Relaxed structures: P21/m V2O5(001) on R-3m Bi2Te2S(0001)

2 cells of V2O5(001) on 3 of Bi2Te2S(0001), with [1-10] along [10-10]; the film is strained by +3.9% and +2.2% in the plane and −2.1% along its normal. The learned potential PET-MAD placed the film on the substrate, for up to three pairs of terminations. DFT then relaxed up to 6 Å on each side of the interface, with the rest of the substrate held and the rest of the film rigid, and the same atoms of each slab alone.

The interface (18 Bi, 60 O, 9 S, 18 Te and 24 V atoms), relaxed in r2SCAN+rVV10:
129
Lattice="0 7.3771 0 -6.3888 -3.6886 0 0 0 64" pbc="T T F"
Te -6.383 -3.685 7.008
Te -4.253 0.003 7.008
Te -2.124 3.692 7.008
Bi -4.254 -2.454 8.78
Bi -6.384 1.235 8.78
Bi -2.124 1.235 8.78
S -6.384 -1.227 10.523
S -2.125 -1.227 10.523
S -4.254 2.462 10.523
Bi -4.259 0 12.247
Bi 0 0 12.247
Bi -2.13 3.689 12.247
Te -4.259 -2.459 14.024
Te -2.13 1.23 14.024
Te 0 4.918 14.024
Te -2.13 -1.23 17.203
Te -4.259 2.459 17.203
Te 0 2.459 17.203
Bi -4.259 0 18.98
Bi 0 0 18.98
Bi -2.13 3.689 18.98
S -4.259 -2.459 20.711
S -2.13 1.23 20.711
S 0 4.918 20.711
Bi -2.13 -1.23 22.441
Bi -4.259 2.459 22.441
Bi 0 2.459 22.441
Te -4.259 0 24.218
Te 0 0 24.218
Te -2.13 3.689 24.218
Te -4.259 -2.459 27.397
Te -2.13 1.23 27.397
Te 0 4.918 27.397
Bi -2.13 -1.23 29.174
Bi -4.259 2.459 29.174
Bi 0 2.459 29.174
S -4.255 -0.006 30.875
S -2.134 3.706 30.87
S -0.005 7.361 30.859
Bi -6.368 1.222 32.65
Bi -2.118 1.254 32.63
Bi -4.268 -2.458 32.662
Te -2.135 -1.21 34.339
Te -4.238 2.441 34.415
Te -0.005 2.463 34.442
O -3.68 4.897 36.584
O -0.252 6.871 36.576
O -5.62 1.151 37.872
O -2.438 2.987 37.873
V -3.325 4.532 38.078
V -0.11 6.389 38.074
O -4.956 3.687 38.65
O -1.764 5.539 38.586
O -4.31 -1.06 38.741
O -1.112 0.784 38.739
V -4.999 0.285 39.312
V -1.806 2.127 39.312
O -0.454 3.264 39.648
O -3.643 1.414 39.653
O -6.25 2.239 40.192
O -3.055 4.088 40.193
V -4.796 3.44 40.607
V -1.599 5.28 40.586
O -5.568 -2.624 41.176
O -2.368 -0.784 41.158
O -4.934 -0.036 41.278
O -1.739 1.81 41.278
V -3.339 0.917 41.847
V -0.147 2.766 41.848
O -4.265 2.489 41.968
O -1.074 4.34 41.958
O -3.553 4.884 43.324
O -0.359 6.728 43.324
O -6.336 -1.232 43.364
O -3.142 0.613 43.364
O -5.63 1.199 44.736
O -2.436 3.044 44.736
V -3.346 4.575 44.857
V -0.151 6.42 44.857
O -4.972 3.736 45.443
O -1.778 5.581 45.443
O -4.335 -1.021 45.492
O -1.14 0.823 45.492
V -5.155 0.2 46.143
V -1.961 2.045 46.143
O -3.63 1.411 46.498
O -0.435 3.256 46.498
O -6.275 2.266 47.039
O -3.081 4.11 47.039
V -4.726 3.49 47.397
V -1.532 5.334 47.397
O -5.565 -2.678 48.05
O -2.371 -0.833 48.05
O -4.931 -0.058 48.094
O -1.737 1.786 48.094
V -3.365 0.949 48.679
V -0.17 2.794 48.679
O -4.277 2.481 48.805
O -1.083 4.325 48.805
O -6.355 -1.199 50.214
O -3.16 0.645 50.214
O -3.572 4.917 50.174
O -0.378 6.761 50.174
O -5.649 1.232 51.587
O -2.454 3.077 51.587
V -3.379 4.6 51.696
V -0.184 6.444 51.696
O -5.006 3.749 52.278
O -1.812 5.593 52.278
O -4.379 -1.062 52.384
O -1.184 0.782 52.384
V -5.196 0.208 52.965
V -2.001 2.052 52.965
O -3.65 1.451 53.294
O -0.455 3.295 53.294
O -6.322 2.331 53.906
O -3.127 4.175 53.906
V -4.776 3.57 54.244
V -1.582 5.414 54.244
O -5.584 -2.54 54.845
O -2.39 -0.696 54.845
O -4.964 0.033 54.921
O -1.77 1.877 54.921
V -3.403 1.019 55.508
V -0.208 2.863 55.508
O -4.322 2.562 55.627
O -1.127 4.406 55.627
O -3.199 0.671 57.011
O -0.005 2.515 57.011

The strained slab of P21/m V2O5(001) alone (60 O and 24 V atoms), relaxed in r2SCAN+rVV10:
84
Lattice="0 7.3771 0 -6.3888 -3.6886 0 0 0 33.6" pbc="T T F"
O -3.553 4.94 6.573
O -0.358 6.785 6.573
O -5.645 1.164 7.942
O -2.451 3.008 7.942
V -3.352 4.578 8.075
V -0.158 6.423 8.075
O -4.977 3.708 8.647
O -1.782 5.552 8.646
O -4.315 -1.059 8.749
O -1.121 0.785 8.749
V -5.007 0.291 9.331
V -1.813 2.135 9.331
O -3.654 1.422 9.693
O -0.459 3.266 9.693
O -6.271 2.263 10.257
O -3.077 4.107 10.257
V -4.739 3.509 10.617
V -1.545 5.354 10.617
O -5.566 -2.593 11.186
O -2.372 -0.749 11.186
O -4.95 -0.019 11.304
O -1.756 1.825 11.304
V -3.376 0.96 11.873
V -0.182 2.805 11.873
O -4.297 2.51 12.003
O -1.103 4.354 12.003
O -3.572 4.908 13.347
O -0.378 6.753 13.347
O -6.355 -1.207 13.386
O -3.16 0.637 13.386
O -5.649 1.224 14.759
O -2.454 3.068 14.759
V -3.364 4.6 14.88
V -0.17 6.445 14.88
O -4.354 -0.996 15.515
O -1.159 0.848 15.515
O -4.991 3.761 15.466
O -1.797 5.606 15.466
V -5.174 0.225 16.166
V -1.98 2.07 16.166
O -3.648 1.436 16.521
O -0.454 3.281 16.521
O -6.294 2.291 17.062
O -3.099 4.135 17.062
V -4.745 3.515 17.42
V -1.551 5.359 17.42
O -5.584 -2.653 18.073
O -2.389 -0.808 18.073
O -4.95 -0.033 18.117
O -1.755 1.811 18.117
V -3.384 0.974 18.702
V -0.189 2.819 18.702
O -4.296 2.506 18.828
O -1.101 4.35 18.828
O -6.374 -1.174 20.237
O -3.179 0.67 20.237
O -3.591 4.941 20.197
O -0.397 6.786 20.197
O -5.668 1.257 21.61
O -2.473 3.101 21.61
V -3.398 4.625 21.718
V -0.203 6.469 21.718
O -5.025 3.774 22.301
O -1.831 5.618 22.301
O -4.397 -1.037 22.407
O -1.203 0.807 22.407
V -5.215 0.232 22.988
V -2.02 2.077 22.988
O -3.668 1.476 23.317
O -0.474 3.32 23.317
O -6.341 2.356 23.929
O -3.146 4.2 23.929
V -4.795 3.595 24.267
V -1.6 5.439 24.267
O -5.603 -2.515 24.868
O -2.409 -0.671 24.868
O -4.983 0.058 24.944
O -1.789 1.902 24.944
V -3.421 1.044 25.531
V -0.227 2.888 25.531
O -4.341 2.587 25.65
O -1.146 4.431 25.65
O -3.218 0.696 27.034
O -0.024 2.54 27.034
